Relaxed crystal structures

Si2N3H (Cmc21), relaxed in r2SCAN+rVV10:
{"group": "Cmc2_1", "cell": {"a": 9.173, "b": 5.388, "c": 4.81}, "sites": [["Si", "8b", 0.1738, 0.1602, 0], ["N", "4a", 0, 0.2641, 0.0678], ["N", "8b", 0.2084, 0.1262, 0.6493], ["H", "4a", 0, 0.4037, 0.2108]]}

SiPN3 (P21), relaxed in r2SCAN+rVV10:
{"group": "P2_1", "cell": {"a": 5.23, "b": 4.663, "c": 5.241, "beta": 119.59}, "sites": [["Si", "2a", 0.1739, 0, 0.1765], ["P", "2a", 0.4937, 0.4925, 0.1652], ["N", "2a", 0.1674, 0.3547, 0.0728], ["N", "2a", 0.2682, 0.9286, 0.5177], ["N", "2a", 0.4167, 0.8395, 0.0715]]}

SiPN3 (Pmn21), relaxed in r2SCAN+rVV10:
{"group": "Pmn2_1", "cell": {"a": 9.043, "b": 5.24, "c": 4.666}, "sites": [["Si", "4b", 0.1643, 0.9167, 0], ["P", "4b", 0.1649, 0.5917, 0.4989], ["N", "4b", 0.2051, 0.8688, 0.6395], ["N", "4b", 0.2223, 0.6193, 0.1583], ["N", "2a", 0, 0.9914, 0.0991], ["N", "2a", 0, 0.5063, 0.5427]]}
